Relaxed structures: C2/m MgV2O6(001) on Fd-3m Si(110)

4 cells of MgV2O6(001) on 3 of Si(110), with [010] along [1-1-2]; the film is strained by +1.8% and −4.1% in the plane and +2.8% along its normal. The learned potential PET-MAD placed the film on the substrate, for up to three pairs of terminations. DFT then relaxed up to 6 Å on each side of the interface, with the rest of the substrate held and the rest of the film rigid, and the same atoms of each slab alone.

The strained slab of C2/m MgV2O6(001) alone (12 Mg, 72 O and 24 V atoms), relaxed in r2SCAN+rVV10:
108
Lattice="3.8403 5.431 0 -7.6806 5.431 0 0 0 32" pbc="T T F"
O -0.394 2.733 6.818
O -5.194 4.09 6.818
O 1.526 5.448 6.818
O -3.274 6.806 6.818
V -1.566 1.525 7.539
V 0.355 4.24 7.539
V -4.446 5.598 7.539
V -2.526 8.313 7.539
O -2.83 2.419 8.033
O -0.91 5.134 8.033
O -5.71 6.492 8.033
O -3.79 9.207 8.033
O -0.8 0.984 8.93
O 1.12 3.699 8.93
O -3.681 5.057 8.93
O -1.761 7.772 8.93
Mg 1.042 1.717 9.712
Mg -3.759 3.075 9.712
Mg 2.962 4.433 9.712
Mg -1.839 5.791 9.712
O -1.878 3.781 10.46
O -6.678 5.139 10.46
O 0.042 6.497 10.46
O -4.758 7.855 10.46
O 0.149 2.352 11.424
O -4.652 3.71 11.424
O 2.069 5.067 11.424
O -2.732 6.425 11.424
V -1.151 3.267 11.876
V -5.951 4.625 11.876
V 0.77 5.982 11.876
V -4.031 7.34 11.876
O -2.281 2.03 12.554
O -0.36 4.745 12.554
O -5.161 6.103 12.554
O -3.241 8.818 12.554
O -2.598 4.302 13.197
O -7.398 5.66 13.197
O -0.678 7.018 13.197
O -5.478 8.376 13.197
V 1.057 1.717 13.855
V -3.744 3.075 13.855
V 2.977 4.433 13.855
V -1.824 5.79 13.855
O -0.281 2.594 14.286
O -5.081 3.952 14.286
O 1.64 5.31 14.286
O -3.161 6.668 14.286
O -3.019 2.595 15.295
O -1.099 5.31 15.295
O -5.9 6.668 15.295
O -3.979 9.384 15.295
Mg -1.144 3.268 16.001
Mg -5.945 4.626 16.001
Mg 0.776 5.984 16.001
Mg -4.024 7.342 16.001
O -1.188 1.224 16.706
O 0.732 3.939 16.706
O -4.069 5.297 16.706
O -2.149 8.012 16.706
O -2.007 3.939 17.72
O -6.807 5.297 17.72
O -0.087 6.655 17.72
O -4.887 8.012 17.72
V -0.466 0.744 18.146
V 1.454 3.459 18.146
V -3.346 4.817 18.146
V -1.426 7.533 18.146
O 0.31 2.234 18.804
O -4.49 3.592 18.804
O 2.231 4.949 18.804
O -2.57 6.307 18.804
O -1.927 1.791 19.448
O -0.007 4.507 19.448
O -4.807 5.865 19.448
O -2.887 8.58 19.448
V -1.133 3.265 20.125
V -5.933 4.622 20.125
V 0.787 5.98 20.125
V -4.013 7.338 20.125
O -2.432 4.178 20.578
O -7.233 5.536 20.578
O -0.512 6.894 20.578
O -5.312 8.251 20.578
O -0.408 2.751 21.54
O -5.208 4.109 21.54
O 1.512 5.467 21.54
O -3.288 6.825 21.54
Mg -0.448 0.741 22.293
Mg 1.472 3.457 22.293
Mg -3.328 4.814 22.293
Mg -1.408 7.53 22.293
O -3.424 2.847 23.089
O -1.503 5.563 23.089
O -6.304 6.92 23.089
O -4.384 9.636 23.089
O -1.382 1.403 23.965
O 0.538 4.119 23.965
O -4.262 5.476 23.965
O -2.342 8.192 23.965
V -2.641 2.296 24.466
V -0.721 5.012 24.466
V -5.522 6.37 24.466
V -3.601 9.085 24.466
O -1.885 3.798 25.192
O -6.685 5.156 25.192
O 0.035 6.514 25.192
O -4.765 7.871 25.192
